Relaxed point defects in In2O3 (Ia-3)

Each is one defect in a periodic cell, named by the atoms that it adds and removes. Nearby atoms may have rearranged, and its site needn't be the most stable one. Unless it was free, the lattice is the bulk crystal's, which may come from another functional.

One interstitial H atom (HIn32O48, charge +1), loosely relaxed in r2SCAN:
81
Lattice="0 0 -10.1577 0 10.1577 0 10.1577 0 0" pbc="T T T"
In 5.081 5.071 -10.153
In 7.598 2.185 -10.146
In 0.005 5.097 -10.136
In 7.619 7.262 -10.149
In 2.564 7.938 -10.137
In 5.103 10.137 -10.147
O 3.654 1.328 -9.205
O 6.502 3.73 -9.185
O 1.435 6.414 -9.175
O 8.739 8.806 -9.192
O 9.196 1.412 -8.828
O 0.977 3.639 -8.827
O 6.05 6.494 -8.813
O 4.122 8.723 -8.809
O 6.423 0.96 -8.729
O 3.739 4.1 -8.729
O 8.82 6.041 -8.722
O 1.348 9.185 -8.738
In 5.086 2.536 -7.974
In 0.005 7.607 -7.97
In 2.207 5.08 -7.616
In 7.274 5.072 -7.616
In 2.896 10.143 -7.631
In 7.954 10.139 -7.626
In 10.153 2.537 -7.294
In 5.084 7.605 -7.271
O 1.361 0.967 -6.502
O 8.813 4.098 -6.491
O 3.741 6.042 -6.494
O 6.419 9.18 -6.498
O 4.142 1.4 -6.442
O 6.038 3.65 -6.421
O 0.981 6.519 -6.414
O 9.17 8.695 -6.437
O 1.414 3.738 -6.051
O 8.748 1.327 -6.047
O 6.51 6.411 -6.043
O 3.648 8.812 -6.043
In 2.618 2.229 -5.166
In 0.002 10.085 -5.155
In 7.593 2.864 -5.097
In 5.093 5.084 -5.073
In 10.152 5.107 -5.096
In 2.549 7.28 -5.07
In 7.607 7.95 -5.074
In 5.07 10.136 -5.075
H 0.171 2.35 -4.251
O 6.47 1.332 -4.111
O 3.669 3.74 -4.114
O 8.73 6.405 -4.097
O 1.435 8.884 -4.088
O 0.8 1.651 -3.899
O 9.248 3.581 -3.754
O 3.65 0.983 -3.672
O 6.448 4.095 -3.654
O 1.341 6.071 -3.654
O 4.114 6.503 -3.732
O 6.047 8.729 -3.732
O 8.83 9.192 -3.668
In 5.075 2.537 -2.877
In 10.152 7.621 -2.871
In 2.884 5.083 -2.54
In 7.961 5.078 -2.534
In 2.259 10.09 -2.494
In 7.277 10.152 -2.544
In 5.103 7.594 -2.188
In 10.127 2.576 -2.034
O 8.819 0.965 -1.414
O 1.344 4.12 -1.403
O 6.426 6.033 -1.418
O 3.777 9.159 -1.405
O 6.046 1.412 -1.346
O 4.108 3.651 -1.348
O 9.195 6.498 -1.337
O 0.989 8.716 -1.333
O 1.444 1.322 -1.047
O 3.66 6.407 -0.967
O 6.527 8.808 -0.972
O 8.702 3.761 -0.94
In 2.559 2.878 -0.002
In 0.002 10.132 0

One interstitial H atom (HIn32O48, charge -1), loosely relaxed in r2SCAN:
81
Lattice="0 0 -10.1577 0 10.1577 0 10.1577 0 0" pbc="T T T"
In 7.602 7.283 -10.156
In 0.051 0.051 -10.112
In 2.462 2.827 -10.049
O 3.819 1.354 -9.283
O 6.506 3.745 -9.206
O 1.42 6.449 -9.21
O 8.735 8.83 -9.202
O 9.141 1.439 -8.829
O 0.882 3.818 -8.809
O 6.023 6.501 -8.825
O 4.102 8.757 -8.834
O 6.449 0.953 -8.743
O 3.721 4.106 -8.717
O 8.79 6.079 -8.741
O 1.335 9.141 -8.724
H 1.57 1.571 -8.592
In 5.104 2.532 -7.987
In 10.151 7.622 -7.967
In 2.827 0.114 -7.702
In 7.969 -0.001 -7.621
In 2.178 5.103 -7.631
In 7.286 5.07 -7.628
In 0.115 2.461 -7.336
In 5.051 7.635 -7.294
O 8.84 4.075 -6.537
O 3.728 6.054 -6.51
O 6.414 9.181 -6.516
O 4.107 1.447 -6.443
O 6.055 3.653 -6.436
O 0.958 6.506 -6.418
O 9.171 8.715 -6.415
O 1.355 0.881 -6.345
O 8.759 1.329 -6.061
O 1.448 3.72 -6.057
O 6.489 6.412 -6.063
O 3.627 8.839 -6.088
In 5.061 0.002 -5.113
In 2.533 2.177 -5.06
In 7.636 2.87 -5.113
In 0.003 5.05 -5.104
In 5.066 5.065 -5.098
In 2.537 7.286 -5.092
In 7.604 7.946 -5.091
In 10.137 10.136 -5.041
O 6.503 1.338 -4.14
O 3.654 3.727 -4.109
O 8.733 6.405 -4.128
O 1.423 8.789 -4.084
O 4.101 6.489 -3.751
O 6.036 8.732 -3.758
O 3.746 0.957 -3.658
O 0.954 1.42 -3.714
O 9.183 3.647 -3.75
O 6.414 4.1 -3.675
O 1.339 6.023 -3.661
O 8.804 9.158 -3.648
In 5.072 2.536 -2.878
In 0.008 7.601 -2.879
In 7.284 0.007 -2.562
In 7.947 5.073 -2.559
In 2.871 5.05 -2.528
In 2.196 10.151 -2.542
In 0 2.543 -2.194
In 5.074 7.603 -2.217
O 8.83 0.962 -1.429
O 6.079 1.422 -1.374
O 1.33 4.102 -1.405
O 6.406 6.036 -1.431
O 9.159 6.515 -1.359
O 3.749 9.17 -1.449
O 4.076 3.626 -1.325
O 0.962 8.735 -1.334
O 1.439 1.334 -1.022
O 8.715 3.749 -0.992
O 3.648 6.413 -0.982
O 6.516 8.804 -1.006
In 7.622 2.196 -0.013
In 5.051 5.059 -0.004
In 10.136 5.122 -0.027
In 2.543 7.969 -0.007
In 5.123 10.136 -0.028

One interstitial Li atom (In32LiO48, charge +1), relaxed in r2SCAN:
81
Lattice="0 0 -10.1577 0 10.1577 0 10.1577 0 0" pbc="T T T"
In 2.55 7.951 -10.155
O 3.652 1.344 -9.193
O 6.506 3.731 -9.189
O 1.421 6.422 -9.193
O 8.726 8.801 -9.181
O 6.405 0.991 -8.753
O 9.262 1.318 -8.759
O 0.953 3.663 -8.821
O 8.794 6.016 -8.753
O 6.032 6.499 -8.82
O 4.111 8.731 -8.822
O 3.725 4.111 -8.74
O 1.319 9.202 -8.709
In 5.063 2.562 -7.965
In 10.122 7.525 -7.977
In 2.956 0 -7.62
In 7.844 0 -7.619
In 2.199 5.079 -7.619
In 7.248 5.079 -7.619
Li 0.211 10.155 -7.614
In 10.122 2.633 -7.261
In 5.063 7.596 -7.275
O 1.319 0.956 -6.528
O 8.794 4.143 -6.486
O 3.725 6.048 -6.499
O 9.264 8.841 -6.479
O 6.405 9.167 -6.486
O 4.111 1.428 -6.417
O 6.031 3.659 -6.419
O 0.953 6.495 -6.417
O 8.727 1.358 -6.058
O 1.422 3.735 -6.046
O 6.506 6.427 -6.049
O 3.653 8.814 -6.046
In 2.549 2.206 -5.082
In 7.598 2.895 -5.073
In 0.001 5.078 -5.059
In 5.075 5.09 -5.071
In 2.527 7.283 -5.076
In 7.623 7.966 -5.082
In 5.065 10.149 -5.056
In 10.119 0.057 -4.97
O 6.497 1.339 -4.116
O 3.653 3.744 -4.113
O 8.733 6.43 -4.121
O 1.409 8.833 -4.104
O 3.735 0.974 -3.656
O 0.986 1.457 -3.732
O 9.181 3.654 -3.734
O 6.414 4.117 -3.652
O 1.342 6.049 -3.654
O 4.1 6.512 -3.74
O 6.045 8.726 -3.737
O 8.797 9.183 -3.642
In 5.075 2.549 -2.884
In 0.002 7.602 -2.89
In 2.212 0.001 -2.54
In 7.241 0.001 -2.54
In 2.886 5.079 -2.542
In 7.953 5.079 -2.54
In 0.002 2.556 -2.191
In 5.076 7.61 -2.197
O 8.798 0.975 -1.438
O 1.342 4.11 -1.426
O 6.414 6.042 -1.429
O 3.735 9.184 -1.426
O 6.044 1.432 -1.344
O 4.1 3.647 -1.341
O 9.182 6.504 -1.347
O 0.985 8.702 -1.347
O 1.409 1.325 -0.975
O 8.733 3.728 -0.961
O 3.653 6.414 -0.969
O 6.498 8.819 -0.964
In 10.119 10.103 -0.108
In 5.065 0.01 -0.024
In 7.622 2.193 0
In 2.527 2.876 -0.004
In 0 5.08 -0.021
In 5.075 5.068 -0.009
In 7.598 7.263 -0.008

One interstitial Mg atom (In32MgO48, charge +2), loosely relaxed in r2SCAN:
81
Lattice="0 0 -10.1577 0 10.1577 0 10.1577 0 0" pbc="T T T"
In 5.056 10.156 -10.15
O 3.454 1.332 -9.15
O 6.496 3.729 -9.19
O 1.421 6.407 -9.179
O 8.676 8.749 -9.178
Mg 1.243 1.242 -8.922
O 9.312 1.345 -8.848
O 1.014 3.453 -8.831
O 3.746 4.117 -8.774
O 6.056 6.499 -8.823
O 4.109 8.709 -8.796
O 1.315 9.311 -8.817
O 6.409 0.984 -8.742
O 8.834 5.996 -8.741
In 5.055 2.545 -7.956
In 10.148 7.598 -7.962
In 2.208 5.054 -7.619
In 7.245 5.083 -7.625
In 7.96 10.156 -7.624
In 3.003 10.002 -7.485
In 5.117 7.582 -7.261
In 10.003 2.678 -7.16
O 1.333 1.013 -6.709
O 3.741 6.027 -6.519
O 6.429 9.193 -6.513
O 4.118 1.389 -6.418
O 6.028 3.644 -6.423
O 8.754 4.185 -6.442
O 0.974 6.495 -6.435
O 9.206 8.755 -6.443
O 8.709 1.367 -6.054
O 1.39 3.746 -6.046
O 6.512 6.416 -6.047
O 3.722 8.753 -5.978
In 10.155 0.013 -5.108
In 2.546 2.207 -5.11
In 5.084 5.083 -5.08
In 10.153 5.106 -5.056
In 2.54 7.245 -5.08
In 7.623 7.966 -5.09
In 5.109 10.153 -5.058
In 7.583 2.902 -5.047
O 1.423 8.833 -4.167
O 6.499 1.34 -4.109
O 3.644 3.74 -4.137
O 8.717 6.423 -4.116
O 0.984 1.421 -3.755
O 3.729 0.973 -3.668
O 9.195 3.651 -3.735
O 6.417 4.117 -3.652
O 1.342 6.055 -3.665
O 4.117 6.512 -3.747
O 6.048 8.716 -3.741
O 8.816 9.207 -3.66
In 5.084 2.539 -2.919
In 10.143 7.599 -2.95
In 2.903 5.116 -2.582
In 2.202 10.148 -2.565
In 7.214 10.142 -2.563
In 7.968 5.073 -2.542
In 10.157 2.539 -2.205
In 5.074 7.622 -2.197
O 8.749 0.985 -1.488
O 1.368 4.108 -1.455
O 4.186 3.721 -1.411
O 6.424 6.047 -1.447
O 0.986 8.676 -1.414
O 3.72 9.205 -1.408
O 5.996 1.423 -1.33
O 9.208 6.501 -1.348
O 8.756 3.72 -0.958
O 3.652 6.428 -0.97
O 6.503 8.815 -0.956
O 1.347 1.314 -0.853
In 9.882 9.882 -0.281
In 2.679 3.003 -0.161
In 7.598 2.201 -0.015
In 0.014 5.054 -0.007
In 5.106 5.108 -0.011
In 7.601 7.214 -0.022
In 2.539 7.958 -0.007

One interstitial Al atom (AlIn32O48, charge +3), loosely relaxed in r2SCAN:
81
Lattice="0 0 -10.1577 0 10.1577 0 10.1577 0 0" pbc="T T T"
O 3.688 1.343 -9.199
O 6.486 3.744 -9.198
O 1.419 6.438 -9.193
O 8.755 8.774 -9.164
O 6.462 1.028 -8.801
O 0.935 3.675 -8.831
O 8.768 5.966 -8.781
O 6.026 6.495 -8.818
O 4.136 8.711 -8.836
O 3.708 4.104 -8.746
O 1.348 9.236 -8.66
O 9.508 1.132 -8.627
In 5.063 2.593 -7.971
In 10.083 7.396 -7.986
Al 0.301 0.002 -7.617
In 3.129 0 -7.619
In 7.78 0.001 -7.62
In 2.211 5.079 -7.619
In 7.217 5.079 -7.619
In 10.081 2.764 -7.252
In 5.062 7.565 -7.269
O 1.351 0.924 -6.576
O 9.508 9.027 -6.612
O 8.767 4.194 -6.456
O 3.707 6.054 -6.492
O 4.139 1.448 -6.404
O 6.025 3.663 -6.421
O 0.936 6.482 -6.407
O 6.462 9.13 -6.439
O 8.756 1.385 -6.075
O 1.419 3.72 -6.045
O 6.485 6.413 -6.04
O 3.689 8.815 -6.04
In 2.572 2.227 -5.072
In 7.581 2.915 -5.063
In 5.051 5.087 -5.067
In 2.523 7.298 -5.068
In 5.069 0.001 -5.034
In 0.012 5.072 -5.026
In 7.505 7.896 -4.96
In 10.06 0.113 -4.84
O 6.508 1.339 -4.124
O 3.642 3.758 -4.113
O 8.73 6.428 -4.118
O 1.38 8.857 -4.103
O 3.731 0.983 -3.664
O 1.004 1.488 -3.734
O 9.172 3.651 -3.728
O 6.401 4.121 -3.652
O 1.344 6.056 -3.654
O 4.091 6.519 -3.741
O 5.991 8.736 -3.702
O 8.747 9.155 -3.648
In 5.056 2.568 -2.901
In 0.008 7.581 -2.894
In 2.236 0 -2.541
In 7.198 0 -2.54
In 2.882 5.079 -2.541
In 7.936 5.078 -2.54
In 0.009 2.578 -2.187
In 5.057 7.59 -2.18
O 8.748 1.002 -1.432
O 5.991 1.422 -1.379
O 1.344 4.103 -1.427
O 6.402 6.036 -1.429
O 9.173 6.507 -1.353
O 3.731 9.175 -1.418
O 4.091 3.64 -1.34
O 1.004 8.669 -1.346
O 1.382 1.302 -0.977
O 8.73 3.73 -0.963
O 3.643 6.4 -0.97
O 6.507 8.819 -0.955
In 10.061 10.046 -0.238
In 7.504 2.262 -0.122
In 0.011 5.085 -0.054
In 5.068 0 -0.048
In 2.524 2.862 -0.013
In 5.052 5.071 -0.014
In 7.581 7.243 -0.017
In 2.572 7.929 -0.009

One interstitial Al atom (AlIn32O48, charge +1), loosely relaxed in r2SCAN:
81
Lattice="0 0 -10.1577 0 10.1577 0 10.1577 0 0" pbc="T T T"
In 5.117 5.124 -10.157
In 5.063 10.155 -10.132
O 6.5 3.74 -9.177
O 1.433 6.421 -9.156
O 3.318 1.318 -9.113
O 8.671 8.737 -9.146
Al 1.202 1.212 -8.953
O 9.433 1.294 -8.859
O 1.305 9.438 -8.869
O 1.055 3.295 -8.844
O 3.759 4.119 -8.764
O 6.068 6.51 -8.812
O 4.103 8.717 -8.784
O 6.425 1.005 -8.731
O 8.853 5.981 -8.734
In 5.062 2.561 -7.927
In 10.143 7.592 -7.943
In 7.974 0.001 -7.614
In 2.239 5.061 -7.6
In 7.253 5.092 -7.613
In 3.01 9.998 -7.452
In 5.132 7.593 -7.252
In 9.996 2.716 -7.152
O 1.319 1.055 -6.863
O 3.76 6.039 -6.506
O 6.438 9.207 -6.504
O 4.119 1.4 -6.404
O 6.038 3.656 -6.405
O 8.756 4.211 -6.418
O 0.987 6.499 -6.424
O 9.222 8.764 -6.428
O 8.72 1.381 -6.06
O 1.399 3.76 -6.044
O 6.525 6.428 -6.038
O 3.742 8.758 -5.955
In 10.156 0.032 -5.101
In 2.563 2.238 -5.103
In 5.102 5.101 -5.062
In 2.55 7.253 -5.071
In 7.632 7.976 -5.08
In 5.124 0.006 -5.047
In 7.593 2.912 -5.031
In 0.006 5.119 -5.038
O 1.429 8.852 -4.182
O 6.511 1.351 -4.098
O 3.657 3.76 -4.124
O 8.722 6.432 -4.105
O 3.74 0.986 -3.664
O 1.007 1.433 -3.741
O 9.208 3.66 -3.725
O 1.352 6.067 -3.652
O 4.126 6.525 -3.735
O 6.058 8.721 -3.732
O 6.429 4.126 -3.638
O 8.827 9.223 -3.645
In 10.151 7.607 -2.952
In 5.093 2.549 -2.911
In 2.912 5.132 -2.57
In 2.222 10.14 -2.572
In 7.21 10.15 -2.557
In 7.977 5.084 -2.531
In 0.002 2.549 -2.19
In 5.084 7.632 -2.187
O 8.738 1.017 -1.494
O 4.211 3.743 -1.406
O 1.382 4.101 -1.443
O 6.432 6.058 -1.441
O 1.018 8.67 -1.426
O 3.736 9.22 -1.4
O 5.983 1.429 -1.312
O 9.224 6.517 -1.337
O 3.661 6.437 -0.956
O 8.764 3.735 -0.942
O 6.519 8.826 -0.94
O 1.295 1.303 -0.724
In 9.817 9.816 -0.348
In 2.717 3.006 -0.167
In 7.592 2.221 -0.022
In 0.032 5.062 -0.008
In 7.608 7.21 -0.013
In 2.549 7.972 -0.005

One interstitial Al atom (AlIn32O48, charge +2, atomic moments summing to 0.7 μB), loosely relaxed in r2SCAN:
81
Lattice="0 0 -10.1577 0 10.1577 0 10.1577 0 0" pbc="T T T"
In 5.065 10.152 -10.135
O 6.5 3.737 -9.176
O 1.43 6.422 -9.159
O 8.677 8.736 -9.153
O 3.318 1.325 -9.115
Al 1.206 1.215 -8.95
O 9.435 1.296 -8.854
O 1.309 9.44 -8.868
O 1.053 3.297 -8.837
O 3.758 4.121 -8.762
O 6.067 6.509 -8.812
O 4.103 8.72 -8.785
O 6.425 1.003 -8.734
O 8.852 5.978 -8.736
In 5.064 2.564 -7.926
In 10.138 7.586 -7.942
In 2.241 5.064 -7.597
In 7.251 5.092 -7.611
In 7.974 10.156 -7.614
In 3.018 10.004 -7.457
In 5.133 7.593 -7.251
In 10.002 2.711 -7.144
O 1.325 1.053 -6.862
O 3.761 6.04 -6.506
O 6.439 9.208 -6.505
O 4.119 1.402 -6.405
O 6.039 3.656 -6.404
O 8.759 4.206 -6.422
O 0.988 6.499 -6.426
O 9.223 8.764 -6.431
O 8.722 1.379 -6.059
O 1.402 3.759 -6.043
O 6.526 6.429 -6.038
O 3.739 8.761 -5.96
In 10.152 0.028 -5.099
In 2.566 2.239 -5.1
In 5.104 5.102 -5.061
In 2.553 7.252 -5.07
In 7.63 7.976 -5.079
In 5.124 0.006 -5.047
In 7.593 2.912 -5.031
In 0.006 5.117 -5.038
O 1.428 8.851 -4.185
O 6.509 1.351 -4.098
O 3.658 3.76 -4.124
O 8.723 6.432 -4.107
O 3.737 0.988 -3.664
O 1.005 1.43 -3.741
O 9.209 3.658 -3.724
O 1.353 6.066 -3.654
O 4.127 6.525 -3.734
O 6.056 8.723 -3.732
O 6.43 4.126 -3.638
O 8.826 9.221 -3.645
In 10.151 7.604 -2.956
In 5.094 2.552 -2.912
In 2.913 5.132 -2.571
In 2.221 10.137 -2.577
In 7.208 10.15 -2.559
In 7.976 5.085 -2.534
In -0.001 2.547 -2.189
In 5.085 7.63 -2.188
O 8.738 1.009 -1.487
O 4.206 3.74 -1.403
O 1.38 4.102 -1.441
O 6.432 6.056 -1.441
O 1.011 8.676 -1.427
O 3.733 9.222 -1.4
O 5.98 1.427 -1.313
O 9.223 6.518 -1.338
O 3.659 6.438 -0.956
O 8.765 3.732 -0.941
O 6.518 8.825 -0.941
O 1.297 1.308 -0.723
In 9.825 9.823 -0.339
In 2.711 3.015 -0.161
In 7.587 2.22 -0.026
In 0.03 5.064 -0.012
In 5.118 5.124 0.001
In 7.605 7.207 -0.014
In 2.549 7.973 -0.008

One interstitial N atom (In32NO48, charge -3), loosely relaxed in r2SCAN:
81
Lattice="0 0 -10.1577 0 10.1577 0 10.1577 0 0" pbc="T T T"
In 7.654 2.177 -10.135
In 2.539 2.837 -10.12
In 2.567 7.942 -10.101
In 5.115 10.12 -10.122
In 7.544 7.242 -9.942
O 8.931 8.835 -9.488
O 3.684 1.303 -9.175
O 6.504 3.669 -9.177
O 1.386 6.408 -9.215
O 8.825 5.739 -8.936
O 9.217 1.392 -8.829
O 0.966 3.618 -8.849
O 5.754 6.308 -8.833
O 4.168 8.726 -8.768
O 6.468 0.912 -8.726
O 3.698 4.027 -8.709
O 1.409 9.178 -8.729
In 9.934 7.536 -7.992
In 5.134 2.509 -7.942
In 2.174 5.101 -7.653
In 7.992 9.939 -7.697
N 7.62 7.615 -7.615
In 2.904 10.134 -7.582
In 7.244 5.296 -7.538
In 10.102 2.568 -7.294
In 5.301 7.697 -7.242
O 1.38 1.051 -6.527
O 8.768 4.165 -6.509
O 3.668 6.056 -6.507
O 0.91 6.508 -6.467
O 4.112 1.459 -6.386
O 6.019 3.685 -6.406
O 9.483 8.929 -6.404
O 6.41 9.494 -6.302
O 8.732 1.408 -6.059
O 1.395 3.773 -6.06
O 3.691 8.826 -6.02
O 6.302 6.4 -5.746
In 7.692 7.991 -5.294
In 0.029 0.115 -5.055
In 2.539 2.24 -5.115
In 7.582 2.9 -5.101
In 4.958 5.05 -5.05
In 10.121 5.113 -5.113
In 2.511 7.293 -5.134
In 5.054 0.028 -4.96
O 8.725 6.467 -4.165
O 3.606 3.732 -4.063
O 1.459 8.847 -4.115
O 6.526 1.378 -4.023
O 9.174 3.682 -3.775
O 1.014 1.468 -3.733
O 1.303 6.061 -3.682
O 4.024 6.524 -3.697
O 6.06 8.726 -3.672
O 8.83 9.216 -3.686
O 3.733 1.013 -3.608
O 6.386 4.11 -3.619
In 10.134 7.653 -2.902
In 5.115 2.539 -2.835
In 7.94 5.133 -2.569
In 2.837 5.116 -2.537
In 2.241 10.119 -2.54
In 7.295 10.101 -2.509
In 10.12 2.537 -2.242
In 5.101 7.581 -2.176
O 8.85 0.966 -1.459
O 1.345 4.063 -1.469
O 6.405 6.018 -1.393
O 9.175 6.509 -1.406
O 1.053 8.71 -1.38
O 3.775 9.174 -1.395
O 6.062 1.393 -1.303
O 4.064 3.609 -1.344
O 8.709 3.698 -1.055
O 1.471 1.345 -1.014
O 3.619 6.387 -0.963
O 6.51 8.767 -0.913
In 0.024 5.048 -0.118
In 0.119 0.026 -0.027
In 5.049 4.962 -0.022

One interstitial N atom (In32NO48, charge -1), loosely relaxed in r2SCAN:
81
Lattice="0 0 -10.1577 0 10.1577 0 10.1577 0 0" pbc="T T T"
In 5.101 5.105 -10.15
In 5.115 0.017 -10.146
In 7.647 2.224 -10.149
O 1.487 6.421 -9.258
O 8.766 8.833 -9.327
O 3.698 1.373 -9.206
O 6.537 3.779 -9.186
O 9.224 1.476 -8.851
O 1.43 9.259 -8.856
O 1.006 3.668 -8.834
O 8.85 6.02 -8.823
O 6.072 6.547 -8.818
O 4.151 8.759 -8.816
O 6.464 0.982 -8.723
O 3.766 4.127 -8.742
In 0.086 7.62 -8.099
In 5.123 2.568 -7.972
In 2.884 0.039 -7.639
In 8.023 0.004 -7.624
In 2.221 5.091 -7.63
In 7.308 5.185 -7.599
In -0.001 2.589 -7.278
In 5.1 7.658 -7.261
N 9.489 8.944 -6.642
O 1.373 1.046 -6.538
O 8.817 4.184 -6.521
O 3.748 6.074 -6.524
O 1.055 6.51 -6.486
O 6.423 9.233 -6.462
O 4.118 1.48 -6.437
O 6.064 3.682 -6.43
O 8.765 7.664 -6.448
O 3.651 8.866 -6.062
O 8.749 1.45 -6.04
O 1.41 3.79 -6.045
O 6.398 6.402 -5.998
In 0.004 0.027 -5.087
In 5.078 0.066 -5.105
In 2.522 2.235 -5.102
In 7.628 2.937 -5.081
In 5.037 5.064 -5.091
In 10.111 5.208 -5.142
In 2.533 7.312 -5.112
In 7.45 7.909 -4.924
O 6.508 1.379 -4.104
O 3.636 3.756 -4.106
O 1.447 8.835 -4.09
O 8.68 6.409 -4.01
O 0.972 1.433 -3.759
O 9.21 3.696 -3.764
O 3.737 1.015 -3.67
O 1.331 6.08 -3.684
O 4.1 6.529 -3.743
O 5.958 8.807 -3.697
O 8.771 9.187 -3.66
O 6.408 4.127 -3.645
In 5.08 2.562 -2.879
In 10.15 7.641 -2.894
In 2.214 0.018 -2.56
In 2.874 5.117 -2.557
In 7.271 0.039 -2.535
In 7.97 5.067 -2.52
In 0.014 2.566 -2.239
In 5.066 7.634 -2.184
O 8.829 1.006 -1.46
O 1.363 4.12 -1.451
O 6.427 6.067 -1.429
O 0.985 8.756 -1.376
O 3.76 9.234 -1.429
O 6.061 1.461 -1.326
O 4.125 3.694 -1.35
O 9.226 6.506 -1.35
O 1.449 1.376 -1.006
O 8.755 3.737 -0.99
O 3.672 6.442 -0.977
O 6.505 8.83 -0.984
In 0.019 0.04 -0.038
In 2.567 2.898 -0.017
In 0.029 5.076 -0.032
In 7.652 7.285 -0.03
In 2.577 8.007 -0.034

One interstitial N atom (In32NO48, charge +1, atomic moments summing to 1.6 μB), loosely relaxed in r2SCAN:
81
Lattice="0 0 -10.1577 0 10.1577 0 10.1577 0 0" pbc="T T T"
O 3.696 1.405 -9.189
O 6.496 3.773 -9.22
O 1.345 6.538 -9.18
O 8.8 8.775 -9.185
O 9.189 1.424 -8.865
N 1.437 9.52 -8.855
O 6.427 0.991 -8.754
O 0.972 3.711 -8.85
O 3.731 4.159 -8.753
O 8.726 5.951 -8.829
O 6.025 6.55 -8.838
O 4.039 8.784 -8.817
In 5.114 2.612 -7.99
In 9.886 7.367 -7.847
O 1.246 8.937 -7.756
In 7.963 0.02 -7.635
In 2.195 5.117 -7.635
In 7.228 5.084 -7.621
In 3.131 0.167 -7.506
In 0.021 2.568 -7.315
In 5.077 7.656 -7.285
O 1.426 1.031 -6.524
O 8.823 4.14 -6.535
O 3.725 6.101 -6.521
O 6.409 9.232 -6.522
O 4.223 1.554 -6.357
O 6.056 3.698 -6.431
O 0.941 6.468 -6.401
O 9.122 8.721 -6.408
O 8.774 1.362 -6.09
O 1.435 3.76 -6.073
O 6.5 6.457 -6.069
O 3.707 8.873 -6.012
In 0.025 0.018 -5.122
In 2.547 2.254 -5.063
In 7.635 2.905 -5.111
In 0.013 5.063 -5.062
In 5.079 5.12 -5.093
In 2.535 7.313 -5.103
In 7.597 7.984 -5.062
In 5.123 0.044 -5.045
O 6.534 1.381 -4.118
O 3.667 3.782 -4.123
O 8.732 6.436 -4.131
O 1.428 8.846 -4.125
O 0.974 1.446 -3.761
O 9.184 3.667 -3.761
O 4.109 6.544 -3.76
O 3.752 1.011 -3.651
O 6.426 4.143 -3.685
O 1.348 6.079 -3.661
O 6.059 8.76 -3.733
O 8.831 9.224 -3.663
In 5.097 2.585 -2.897
In 10.155 7.64 -2.92
In 2.206 0.038 -2.562
In 7.265 0.031 -2.569
In 2.891 5.099 -2.574
In 7.957 5.103 -2.567
In 0.01 2.579 -2.234
In 5.085 7.639 -2.222
O 8.777 1.039 -1.497
O 1.353 4.134 -1.456
O 6.409 6.072 -1.455
O 6.041 1.451 -1.358
O 4.108 3.677 -1.356
O 9.187 6.541 -1.371
O 3.741 9.203 -1.443
O 0.969 8.757 -1.34
O 1.405 1.361 -0.988
O 8.739 3.766 -1.005
O 3.657 6.422 -1
O 6.511 8.852 -0.974
In 10.022 0.035 -0.159
In 0.014 5.106 -0.066
In 2.567 7.931 -0.083
In 5.078 0.034 -0.027
In 7.605 2.247 -0.03
In 2.537 2.908 -0.021
In 5.079 5.101 -0.026
In 7.597 7.285 -0.047

One interstitial N atom (In32NO48, charge +3), loosely relaxed in r2SCAN:
81
Lattice="0 0 -10.1577 0 10.1577 0 10.1577 0 0" pbc="T T T"
O 3.677 1.334 -9.207
O 6.493 3.736 -9.19
O 8.816 8.782 -9.154
O 1.374 6.569 -9.136
O 9.172 1.444 -8.895
O 4.056 8.664 -8.872
O 0.96 3.724 -8.845
O 8.756 5.965 -8.77
O 6.024 6.508 -8.83
O 6.404 0.962 -8.731
O 3.718 4.104 -8.746
O 1.272 9.429 -8.39
In 5.085 2.581 -7.97
In 9.965 7.409 -7.851
In 7.952 0.001 -7.62
In 2.213 5.079 -7.62
In 7.201 5.079 -7.62
N 0.536 10.153 -7.61
In 3.289 10.156 -7.617
In 9.963 2.75 -7.39
In 5.085 7.576 -7.27
O 1.276 0.703 -6.819
O 8.757 4.195 -6.471
O 3.718 6.053 -6.493
O 6.405 9.198 -6.509
O 4.058 1.495 -6.366
O 6.025 3.651 -6.41
O 0.961 6.434 -6.396
O 9.173 8.716 -6.345
O 8.816 1.378 -6.086
O 1.373 3.585 -6.106
O 6.494 6.423 -6.049
O 3.683 8.822 -6.028
In 7.602 2.903 -5.072
In 5.088 5.108 -5.063
In 2.53 7.282 -5.063
In 5.097 0.009 -5.033
In 2.593 2.297 -4.974
In 0.01 5.044 -5.035
In 7.576 7.922 -5.032
In 9.979 0.015 -4.878
O 6.52 1.346 -4.126
O 3.68 3.794 -4.089
O 8.741 6.405 -4.104
O 1.378 8.845 -4.106
O 0.991 1.435 -3.809
O 9.19 3.634 -3.749
O 6.424 4.122 -3.656
O 4.101 6.529 -3.744
O 6.032 8.732 -3.734
O 3.749 1 -3.634
O 1.351 6.045 -3.649
O 8.763 9.129 -3.549
In 5.108 2.574 -2.872
In 0.006 7.581 -2.872
In 2.223 0.001 -2.54
In 7.206 0.001 -2.54
In 2.897 5.079 -2.541
In 7.959 5.08 -2.542
In 0.006 2.58 -2.21
In 5.108 7.586 -2.209
O 8.762 1.031 -1.531
O 1.35 4.114 -1.433
O 6.424 6.038 -1.426
O 3.748 9.159 -1.448
O 6.03 1.426 -1.347
O 4.1 3.63 -1.337
O 9.19 6.527 -1.334
O 0.989 8.727 -1.27
O 1.379 1.314 -0.975
O 8.74 3.755 -0.98
O 3.68 6.366 -0.992
O 6.519 8.813 -0.953
In 9.978 10.148 -0.2
In 7.574 2.239 -0.051
In 2.592 7.862 -0.107
In 2.53 2.878 -0.018
In 0.009 5.114 -0.049
In 5.088 5.05 -0.019
In 7.602 7.256 -0.01
In 5.094 10.149 -0.047
